Relaxed structures: I41/amd Sn(100) on P-6m2 ZrTe(11-20)

4 cells of Sn(100) on 3 of ZrTe(11-20), with [001] along [1-100]; the film is strained by +2.9% and −0.4% in the plane and −1.8% along its normal. The learned potential PET-MAD placed the film on the substrate, for up to three pairs of terminations. DFT then relaxed up to 6 Å on each side of the interface, with the rest of the substrate held and the rest of the film rigid, and the same atoms of each slab alone.

The interface (Sn32Te21Zr21), relaxed in r2SCAN+rVV10:
74
Lattice="0 6.5565 0 -11.6204 0 0 0 0 35.84" pbc="T T F"
Te -9.685 4.064 6.51
Te -5.811 4.064 6.51
Te -1.938 4.064 6.51
Zr -7.751 6.012 7.407
Zr -3.878 6.012 7.407
Zr -0.004 6.012 7.407
Zr -7.746 3.297 8.729
Zr -3.872 3.297 8.729
Zr 0.001 3.297 8.729
Te -9.685 1.07 8.765
Te -5.811 1.07 8.765
Te -1.938 1.07 8.765
Te -9.684 4.335 10.653
Te -5.811 4.335 10.653
Te -1.937 4.335 10.653
Zr -7.747 6.511 10.671
Zr -3.873 6.511 10.671
Zr 0 6.511 10.671
Te -9.684 1.093 12.558
Te -5.81 1.093 12.558
Te -1.937 1.093 12.558
Zr -7.747 3.278 12.558
Zr -3.873 3.278 12.558
Zr 0 3.278 12.558
Te -9.677 4.37 14.436
Te -5.816 4.37 14.446
Te -1.926 4.376 14.433
Zr -3.872 6.546 14.445
Zr -11.607 0.005 14.452
Zr -7.752 0 14.462
Zr -11.604 3.247 16.288
Zr -7.751 3.26 16.312
Zr -3.866 3.259 16.282
Te -5.801 1.029 16.403
Te -1.94 1.051 16.375
Te -9.673 1.033 16.453
Te -1.91 4.234 18.204
Te -9.703 4.313 18.19
Zr -3.835 6.376 18.238
Te -5.781 4.165 18.272
Zr -7.683 6.393 18.315
Zr -0.069 6.481 18.307
Sn -2.636 1.73 20.2
Sn -8.305 1.963 20.399
Sn -11.295 1.981 20.549
Sn -5.677 0.246 20.652
Sn -8.305 5.085 21.041
Sn -5.354 3.139 21.134
Sn -2.884 5.265 21.062
Sn -11.351 5.469 21.134
Sn -2.649 1.077 23.25
Sn -8.403 1.109 23.36
Sn -11.349 3.369 23.388
Sn -5.528 0.354 23.607
Sn -11.342 0.379 23.676
Sn -2.605 4.028 23.818
Sn -8.489 4.117 23.815
Sn -5.562 3.898 23.927
Sn -8.445 2.001 26.537
Sn -2.635 2.001 26.537
Sn -11.347 2.586 26.537
Sn -5.537 2.586 26.537
Sn -8.445 5.28 26.537
Sn -2.635 5.28 26.537
Sn -11.347 5.864 26.537
Sn -5.537 5.864 26.537
Sn -11.358 0.289 29.352
Sn -5.548 0.289 29.352
Sn -8.452 1.028 29.357
Sn -2.642 1.028 29.357
Sn -11.358 3.568 29.352
Sn -5.548 3.568 29.352
Sn -8.452 4.306 29.357
Sn -2.642 4.306 29.357

The strained slab of I41/amd Sn(100) alone (Sn32), relaxed in r2SCAN+rVV10:
32
Lattice="0 6.5565 0 -11.6204 0 0 0 0 21.6" pbc="T T F"
Sn -11.316 2.333 6.606
Sn -5.505 2.338 6.628
Sn -8.409 2.188 6.679
Sn -2.602 2.188 6.68
Sn -11.315 5.332 6.729
Sn -5.505 5.336 6.726
Sn -8.41 5.752 6.729
Sn -2.599 5.753 6.727
Sn -11.316 0.502 9.254
Sn -5.506 0.508 9.255
Sn -8.411 4.033 9.273
Sn -2.599 4.035 9.271
Sn -8.41 0.783 9.396
Sn -2.6 0.783 9.396
Sn -11.315 3.68 9.353
Sn -5.505 3.706 9.366
Sn -8.409 1.972 12.186
Sn -2.599 1.972 12.186
Sn -11.311 2.556 12.185
Sn -5.501 2.556 12.185
Sn -8.409 5.25 12.186
Sn -2.599 5.25 12.186
Sn -11.311 5.835 12.185
Sn -5.501 5.835 12.185
Sn -11.322 0.26 15.001
Sn -5.512 0.26 15.001
Sn -8.417 0.998 15.006
Sn -2.606 0.998 15.006
Sn -11.322 3.538 15.001
Sn -5.512 3.538 15.001
Sn -8.417 4.276 15.006
Sn -2.606 4.276 15.006
